Relaxed surfaces of OsIr2 (Immm)

Miller indices refer to the conventional cell with roughly a = 2.7 Å, b = 8.1 Å, c = 3.8 Å. A slab's termination, or an adsorbate's site, needn't be the most stable one. Unless it was free, the lattice is the bulk crystal's, which may come from another functional.

A (031) slab (14 Ir and 7 Os atoms), relaxed in r2SCAN:
21
Lattice="2.7124 0 0 1.3562 7.0488 0 0 0 27.7155" pbc="T T F"
Ir 2.711 1.587 7.239
Os 1.356 3.901 7.312
Ir 2.712 6.257 7.266
Ir 1.356 2.323 9.433
Ir 2.712 4.722 9.409
Os 1.356 7.044 9.429
Ir 1.356 0.793 11.618
Os 2.712 3.127 11.63
Ir 1.357 5.467 11.654
Ir 1.356 3.92 13.841
Ir 2.713 1.545 13.874
Os 2.712 6.256 13.858
Os 1.357 2.338 16.085
Ir 2.713 4.672 16.097
Ir 1.356 7.046 16.062
Ir 1.357 0.742 18.306
Ir 2.712 3.142 18.282
Os 1.356 5.469 18.287
Os 2.713 1.563 20.404
Ir 2.713 6.256 20.449
Ir 1.357 3.878 20.476

A (101) slab (14 Ir and 7 Os atoms), relaxed in r2SCAN:
21
Lattice="4.6965 0 0 -2.3483 4.0755 0 0 0 27.666" pbc="T T F"
Ir 2.363 1.343 7.235
Ir 0.015 2.732 7.235
Os 4.68 0 7.289
Os 3.135 0 9.381
Ir 0.783 1.337 9.409
Ir -1.566 2.739 9.409
Os 1.553 0 11.626
Ir 3.908 1.339 11.609
Ir 1.56 2.737 11.609
Os 4.693 0 13.833
Ir 2.345 1.338 13.833
Ir -0.003 2.737 13.833
Os 3.137 0 16.04
Ir 0.782 1.339 16.057
Ir -1.566 2.737 16.057
Os 1.555 0 18.285
Ir 3.908 1.337 18.257
Ir 1.56 2.739 18.257
Os 0.011 0 20.377
Ir 2.327 1.343 20.431
Ir -0.021 2.732 20.431

A (010) slab (8 Ir and 4 Os atoms), relaxed in r2SCAN:
12
Lattice="2.7124 0 0 0 3.8341 0 0 0 29.2809" pbc="T T F"
Ir 0 0 7.286
Os 1.356 1.917 8.513
Ir 0 0 9.871
Ir 1.356 1.917 11.271
Os 0 0 12.581
Ir 1.356 1.917 13.927
Ir 0 0 15.354
Os 1.356 1.917 16.7
Ir 0 0 18.01
Ir 1.356 1.917 19.41
Os 0 0 20.768
Ir 1.356 1.917 21.995

A (051) slab (20 Ir and 10 Os atoms), relaxed in r2SCAN:
30
Lattice="2.7124 0 0 1.3562 10.4156 0 0 0 28.843" pbc="T T F"
Ir 2.713 2.039 7.297
Os 2.713 10.249 7.797
Ir 1.357 7.975 8.196
Ir 2.713 5.663 8.72
Os 1.356 3.38 9.152
Ir 2.713 1.078 9.679
Ir 2.713 9.141 10.203
Os 1.357 6.874 10.666
Ir 2.713 4.598 11.147
Ir 1.356 2.29 11.688
Os 1.357 10.414 12.152
Ir 2.712 8.13 12.655
Ir 1.357 5.827 13.189
Os 2.712 3.541 13.66
Ir 1.356 1.246 14.137
Ir 1.356 9.339 14.706
Os 2.712 7.044 15.183
Ir 1.356 4.758 15.654
Ir 2.713 2.455 16.188
Os 1.356 0.172 16.691
Ir 1.356 8.295 17.155
Ir 2.712 5.987 17.696
Os 1.356 3.711 18.177
Ir 2.712 1.444 18.64
Ir 2.712 9.508 19.164
Os 1.356 7.206 19.691
Ir 2.712 4.922 20.123
Ir 1.355 2.61 20.647
Os 2.712 0.336 21.046
Ir 2.712 8.546 21.546
